Relaxed structures from a DFT study of the aqueous oxidation of the Si-Ge bond of SiH2(GeH3)-GeH3 (a cluster model of SiGe) by H2O2 with H3O⁺; 3 further explicit waters, its parts already together, one-step oxidation

They can include metastable forms and fragments. Learned potentials proposed many of the starting structures.

The reactants' complex (2 Ge, 19 H, 6 O and 1 Si atoms, charge +1, singlet), relaxed in B3LYP-D4 in a continuum of water:
28
pbc="F F F"
Ge -0.318 2.552 -0.743
Si -1.155 1.292 1.107
Ge -3.327 0.415 0.635
O -0.99 -1.571 -1.977
O -1.134 -2.766 -1.195
O 0.472 -2.482 1.031
O 2.455 -0.993 0.19
O 1.572 -0.554 -2.141
O 2.722 1.209 1.51
H 1.158 2.956 -0.531
H -0.404 1.734 -2.048
H -1.142 3.842 -0.931
H -0.229 0.174 1.415
H -1.226 2.168 2.308
H -4.338 1.553 0.39
H -3.294 -0.459 -0.64
H -3.85 -0.465 1.79
H 2.553 -0.123 0.718
H -0.544 -2.608 -0.412
H 0.738 -3.362 1.347
H -1.703 -0.993 -1.643
H -0.033 -2.087 1.762
H 2.128 -0.765 -0.771
H 1.72 -1.551 0.603
H 0.644 -0.886 -2.098
H 1.492 0.394 -2.335
H 2.375 1.952 0.988
H 3.655 1.427 1.669

The products' complex (2 Ge, 19 H, 6 O and 1 Si atoms, charge +1, singlet), relaxed in B3LYP-D4 in a continuum of water:
28
pbc="F F F"
Ge -1.935 -2.24 -1.078
Si -2.109 -0.573 0.629
Ge 0.434 -1.54 2.287
O -0.663 -0.337 1.418
O -0.483 3.1 -0.769
O 2.799 1.3 0.561
O -0.101 1.056 -2.474
O 1.843 -0.517 -1.246
O 0.467 2.01 1.311
H -1.476 -3.588 -0.484
H -0.935 -1.837 -2.179
H -3.316 -2.454 -1.734
H -3.147 -0.985 1.613
H -2.492 0.741 0.057
H 1.061 -2.404 1.186
H -0.482 -2.336 3.226
H 1.437 -0.639 3.009
H 0.055 2.493 0.486
H -1.431 3.287 -0.682
H 3.301 0.859 1.264
H 1.438 1.763 1.056
H 2.562 0.588 -0.085
H 0.578 0.474 -2.059
H -0.872 0.481 -2.597
H 1.426 -1.271 -0.796
H 2.466 -0.915 -1.875
H -0.412 2.361 -1.436
H -0.015 1.123 1.389
